Relaxed point defects in Hf5ScPd16Si7 (Pmm2)

Each is one defect in a periodic cell, named by the atoms that it adds and removes. Nearby atoms may have rearranged, and its site needn't be the most stable one. Unless it was free, the lattice is the bulk crystal's, which may come from another functional.

One interstitial C atom (CHf10Pd32Sc2Si14), relaxed in r2SCAN with the lattice free:
59
Lattice="0 0 8.5576 -8.5646 0 -17.1153 0 -12.1299 -8.5576" pbc="T T T"
Si -6.468 -9.102 -19.263
Hf -6.964 -12.127 -18.767
Si -4.326 -12.127 -17.122
Pd -5.8 -10.136 -17.125
Pd -6.624 -7.473 -17.135
Hf -6.963 -12.127 -15.477
Si -6.465 -9.098 -14.982
Si -6.465 -3.026 -14.982
Pd -4.326 -10.726 -14.834
Sc -6.063 -6.062 -14.575
Si -4.326 -12.127 -12.844
Pd -6.312 -10.725 -12.845
Hf -4.326 -8.537 -12.834
Pd -7.113 -8.036 -12.839
Pd -7.113 -4.088 -12.839
Pd -6.312 -1.399 -12.845
Hf -6.035 -6.062 -11.124
Pd -4.326 -10.725 -10.858
Si -2.185 -9.102 -10.705
Si -6.468 -3.022 -10.705
Hf -1.688 -12.127 -10.21
Pd -4.326 -8.04 -10.052
Pd -4.326 -4.084 -10.052
C -0.044 -12.127 -8.567
Pd -2.853 -10.136 -8.567
Pd -2.029 -7.473 -8.577
Si -4.326 -6.062 -8.554
Pd -6.624 -4.651 -8.577
Pd -5.8 -1.988 -8.567
Pd -4.326 -8.042 -7.076
Pd -4.326 -4.082 -7.076
Hf -1.69 -12.127 -6.92
Si -2.188 -9.098 -6.425
Si -2.188 -3.026 -6.425
Pd -4.326 -1.398 -6.276
Sc -2.59 -6.062 -6.018
Pd -0.044 -10.134 -5.754
Si -0.044 -12.127 -4.292
Pd -2.341 -10.725 -4.287
Pd -1.54 -8.036 -4.281
Si -0.044 -6.062 -4.292
Pd -1.54 -4.088 -4.281
Hf -4.326 -3.587 -4.277
Pd -2.341 -1.399 -4.287
Pd -0.044 -10.135 -2.817
Hf -2.617 -6.062 -2.567
Pd -4.326 -1.399 -2.3
Si -2.185 -3.022 -2.148
Pd -0.044 -7.463 -1.993
Pd -0.044 -4.661 -1.993
Hf -0.044 -9.781 -0.007
Si -0.044 -6.062 0.013
Pd -2.029 -4.651 -0.019
Hf -0.044 -2.343 -0.007
Pd -2.853 -1.988 -0.009
Pd -0.044 -7.484 1.984
Pd -0.044 -4.64 1.984
Pd -0.044 -1.99 2.804
Pd -0.044 -1.989 5.741
